Relaxed surfaces of MnZnTe2 (R3m)

Miller indices refer to the conventional cell with roughly a = 4.3 Å, c = 21.4 Å. A slab's termination, or an adsorbate's site, needn't be the most stable one. Unless it was free, the lattice is the bulk crystal's, which may come from another functional.

A (11-20) slab with CO added as an adsorbate (CMn8OTe16Zn8, net moment 2 μB), relaxed in r2SCAN with the first 16 atoms held:
34
Lattice="7.5517 0 0 -2.5149 14.4672 0 0 0 20.8705" pbc="T T F"
Te 1.237 6.204 5.598
Te 3.755 13.438 5.598
Te 3.775 2.724 5.776
Te -1.258 9.957 5.776
Zn 1.537 3.804 6.5
Zn 4.056 11.037 6.5
Mn 4.106 0.182 6.58
Mn -0.928 7.415 6.58
Mn 2.333 7.111 7.887
Mn 4.851 14.344 7.887
Zn 4.913 3.499 8
Zn -0.12 10.732 8
Te -0.109 2.625 8.137
Te 2.41 9.858 8.137
Te 4.87 6.173 8.202
Te -0.164 13.406 8.202
Te 3.656 2.629 10.23
Te 1.114 6.21 10.189
Te -1.367 9.863 10.233
Te 3.616 13.397 10.178
Zn 1.125 3.537 10.367
Zn 3.644 10.715 10.37
Mn 6.113 7.123 10.457
Mn 1.082 14.346 10.483
Mn 0.342 0.18 11.788
Zn 5.314 3.78 11.869
Mn 2.786 7.346 11.918
Zn 0.291 11.016 11.882
Te 0.009 2.729 12.591
Te 2.517 9.896 12.581
Te 5.006 6.204 12.759
Te -0.008 13.427 12.77
C 2.095 6.659 13.433
O 1.618 6.273 14.405
